Relaxed point defects in Pt3In (Pm-3m)

Each is one defect in a periodic cell, named by the atoms that it adds and removes. Nearby atoms may have rearranged, and its site needn't be the most stable one. Unless it was free, the lattice is the bulk crystal's, which may come from another functional.

One Pt vacancy (In12Pt35), relaxed in r2SCAN:
47
Lattice="4.0144 8.0288 4.0144 4.0144 4.0144 -8.0288 -8.0288 4.0144 4.0144" pbc="T T T"
In 4.016 4.123 -7.913
In 4.012 7.921 -4.13
Pt -2.006 6.045 -3.991
Pt 1.977 6.016 -4.035
In 0 8.029 -4.014
Pt 6.022 10.036 -4.014
Pt 0.007 2.011 -1.982
Pt -1.998 4.007 -1.971
Pt 2.007 4.014 -2.007
Pt -4.019 6.044 -2.009
Pt 4.008 6.018 -2.032
Pt -1.978 8.044 -2.004
Pt 1.999 7.998 -2.026
Pt 0.01 10.03 -2.012
Pt 3.992 9.975 -2.041
Pt -1.97 12.028 -2.005
Pt 2.007 12.043 -2.007
Pt 5.984 12.058 -2.009
Pt 0.003 5.955 -1.94
In -4.022 8.138 -0.117
Pt -2.016 2.007 0.04
Pt -2.007 6.022 0
Pt 2.016 5.998 0.018
In 0.027 8.016 0.01
In 4.014 8.029 0
Pt -1.999 10.036 -0.04
Pt 2.008 10.026 0.004
Pt 6.013 10.059 -0.018
In 3.99 12.03 0.001
In 0.024 12.056 0.011
In 0.007 3.905 0.117
Pt -4.018 6.088 1.94
Pt -4.025 2.013 2.012
Pt -6.014 4.046 2.026
Pt -2.037 3.999 2.004
Pt 0.005 6 2.009
Pt -2.016 8.037 1.971
Pt 2.021 8.033 2.04
Pt 0 10.036 2.007
Pt -2.021 12.039 1.975
Pt -5.992 6.027 4.035
Pt -2.008 5.999 3.991
In -3.99 8.042 4.013
In -0.024 8.016 4.004
Pt -2.008 10.046 4.011
In -0.027 12.056 4.005
Pt -3.992 10.098 6.055

One In vacancy (In11Pt36), relaxed in r2SCAN:
47
Lattice="4.0144 8.0288 4.0144 4.0144 4.0144 -8.0288 -8.0288 4.0144 4.0144" pbc="T T T"
Pt 2.056 4.014 -6.071
Pt 4.017 5.972 -6.073
Pt 2.007 2.007 -4.014
In 0.002 4.014 -4.017
Pt 2.017 6.011 -4.028
In -0.005 8.024 -4.019
In 4.029 8.029 -4.029
Pt 6.073 10.085 -4.017
Pt -2.054 8.027 -2.054
Pt -0.001 1.961 -1.958
Pt -2.007 4.014 -2.007
Pt 1.993 4.005 -1.999
Pt -0.011 6.026 -2.019
Pt 4.014 6.022 -2.007
Pt 2.008 8.029 -2.008
Pt -0.011 10.028 -2.015
Pt 4.028 10.046 -2.017
Pt 1.999 12.053 -1.993
Pt -1.958 1.961 -0.001
In -4.017 4.014 0.002
In -0.001 4.013 -0.001
Pt -2.019 6.026 -0.011
Pt 2.015 6.03 0.011
In -4.019 8.024 -0.005
In 0 8.029 0
In 4.019 8.034 0.005
Pt -2.015 10.028 -0.011
Pt 2.019 10.032 0.011
In 0.001 12.044 0.001
Pt 1.958 14.096 0.001
Pt -4.014 2.007 2.007
Pt -1.999 4.005 1.993
Pt 2.007 4.014 2.007
Pt -4.028 6.011 2.017
Pt 0.011 6.03 2.015
Pt -2.008 8.029 2.008
Pt 0.011 10.032 2.019
Pt -1.993 12.053 1.999
Pt 0.001 14.096 1.958
Pt -6.071 4.014 2.056
Pt 2.054 8.031 2.054
Pt -6.073 5.972 4.017
Pt -2.007 6.022 4.014
In -4.029 8.029 4.029
In 0.005 8.034 4.019
Pt -2.017 10.046 4.028
Pt -4.017 10.085 6.073
